Relaxed crystal structures

ThPt3B (P4mm), relaxed in r2SCAN+rVV10:
{"group": "P4mm", "cell": {"a": 3.959, "c": 5.259}, "sites": [["Th", "1a", 0, 0, 0], ["Pt", "1b", 0.5, 0.5, 0.164], ["Pt", "2c", 0.5, 0, 0.5463], ["B", "1b", 0.5, 0.5, 0.7506]]}

LaPt3B (P4mm), relaxed in r2SCAN+rVV10:
{"group": "P4mm", "cell": {"a": 4.026, "c": 5.114}, "sites": [["La", "1a", 0, 0, 0], ["Pt", "1b", 0.5, 0.5, 0.115], ["Pt", "2c", 0.5, 0, 0.5152], ["B", "1b", 0.5, 0.5, 0.7005]]}

LaBS3 (Pna21), relaxed in r2SCAN+rVV10:
{"group": "Pna2_1", "cell": {"a": 7.707, "b": 6.028, "c": 9.002}, "sites": [["La", "4a", 0.3869, 0.0723, 0], ["B", "4a", 0.3523, 0.5933, 0.1715], ["S", "4a", 0.4959, 0.5899, 0.0132], ["S", "4a", 0.3265, 0.8352, 0.291], ["S", "4a", 0.2035, 0.3633, 0.2047]]}

Ta3BS (Cmcm), relaxed in r2SCAN+rVV10:
{"group": "Cmcm", "cell": {"a": 3.302, "b": 27.293, "c": 3.241}, "sites": [["Ta", "4c", 0, 0.0468, 0.25], ["Ta", "4c", 0, 0.3906, 0.25], ["Ta", "4c", 0, 0.1711, 0.25], ["S", "4c", 0, 0.2924, 0.25], ["B", "4c", 0, 0.4809, 0.25]]}

Th3BS (P3m1), relaxed in r2SCAN+rVV10:
{"group": "P3m1", "cell": {"a": 3.872, "c": 9.831}, "sites": [["Th", "1a", 0, 0, 0], ["S", "1c", "2/3", "1/3", 0.1862], ["Th", "1b", "1/3", "2/3", 0.3798], ["B", "1a", 0, 0, 0.5331], ["Th", "1c", "2/3", "1/3", 0.6838]]}

Nb3BS (Cmcm), relaxed in r2SCAN+rVV10:
{"group": "Cmcm", "cell": {"a": 3.326, "b": 27.375, "c": 3.265}, "sites": [["Nb", "4c", 0, 0.0469, 0.25], ["Nb", "4c", 0, 0.3906, 0.25], ["Nb", "4c", 0, 0.1715, 0.25], ["S", "4c", 0, 0.2938, 0.25], ["B", "4c", 0, 0.4813, 0.25]]}

Ta3BSe (Cmcm), relaxed in r2SCAN+rVV10:
{"group": "Cmcm", "cell": {"a": 3.337, "b": 29.154, "c": 3.262}, "sites": [["Ta", "4c", 0, 0.0437, 0.25], ["Ta", "4c", 0, 0.3978, 0.25], ["Ta", "4c", 0, 0.1568, 0.25], ["Se", "4c", 0, 0.2994, 0.25], ["B", "4c", 0, 0.4821, 0.25]]}

Ta3BBi (Cmcm), no spin, relaxed in r2SCAN+rVV10:
{"group": "Cmcm", "cell": {"a": 3.392, "b": 32.229, "c": 3.242}, "sites": [["Ta", "4c", 0, 0.0392, 0.25], ["Ta", "4c", 0, 0.4068, 0.25], ["Ta", "4c", 0, 0.1396, 0.25], ["Bi", "4c", 0, 0.301, 0.25], ["B", "4c", 0, 0.4837, 0.25]]}

Ta3SnB (Cmcm), relaxed in r2SCAN+rVV10:
{"group": "Cmcm", "cell": {"a": 3.411, "b": 28.682, "c": 3.272}, "sites": [["Ta", "4c", 0, 0.0439, 0.25], ["Ta", "4c", 0, 0.3956, 0.25], ["Ta", "4c", 0, 0.1576, 0.25], ["Sn", "4c", 0, 0.2858, 0.25], ["B", "4c", 0, 0.4816, 0.25]]}

Ta3BSb (Cmcm), no spin, relaxed in r2SCAN+rVV10:
{"group": "Cmcm", "cell": {"a": 3.397, "b": 30.154, "c": 3.284}, "sites": [["Ta", "4c", 0, 0.0417, 0.25], ["Ta", "4c", 0, 0.4009, 0.25], ["Ta", "4c", 0, 0.1497, 0.25], ["Sb", "4c", 0, 0.298, 0.25], ["B", "4c", 0, 0.4823, 0.25]]}

YBC3 (Pmm2), no spin, relaxed in r2SCAN+rVV10:
{"group": "Pmm2", "cell": {"a": 3.642, "b": 3.65, "c": 3.685}, "sites": [["Y", "1a", 0, 0, 0], ["B", "1d", 0.5, 0.5, 0.1991], ["C", "1d", 0.5, 0.5, 0.7866], ["C", "2h", 0.5, 0.1971, 0.5048]]}

LiBC3 (Pmm2), relaxed in r2SCAN+rVV10:
{"group": "Pmm2", "cell": {"a": 2.601, "b": 7.523, "c": 4.472}, "sites": [["Li", "2g", 0, 0.2084, 0], ["B", "1a", 0, 0, 0.3407], ["C", "1a", 0, 0, 0.6717], ["B", "1c", 0.5, 0, 0.8291], ["C", "1c", 0.5, 0, 0.1706], ["C", "1b", 0, 0.5, 0.4143], ["C", "1d", 0.5, 0.5, 0.5784], ["C", "1d", 0.5, 0.5, 0.911], ["C", "1b", 0, 0.5, 0.0809]]}

Al3BC (P63/mmc), relaxed in r2SCAN+rVV10:
{"group": "P6_3/mmc", "cell": {"a": 3.483, "c": 11.462}, "sites": [["B", "2a", 0, 0, 0], ["Al", "2b", 0, 0, 0.25], ["Al", "4f", "1/3", "2/3", 0.0758], ["C", "2c", "1/3", "2/3", 0.25]]}
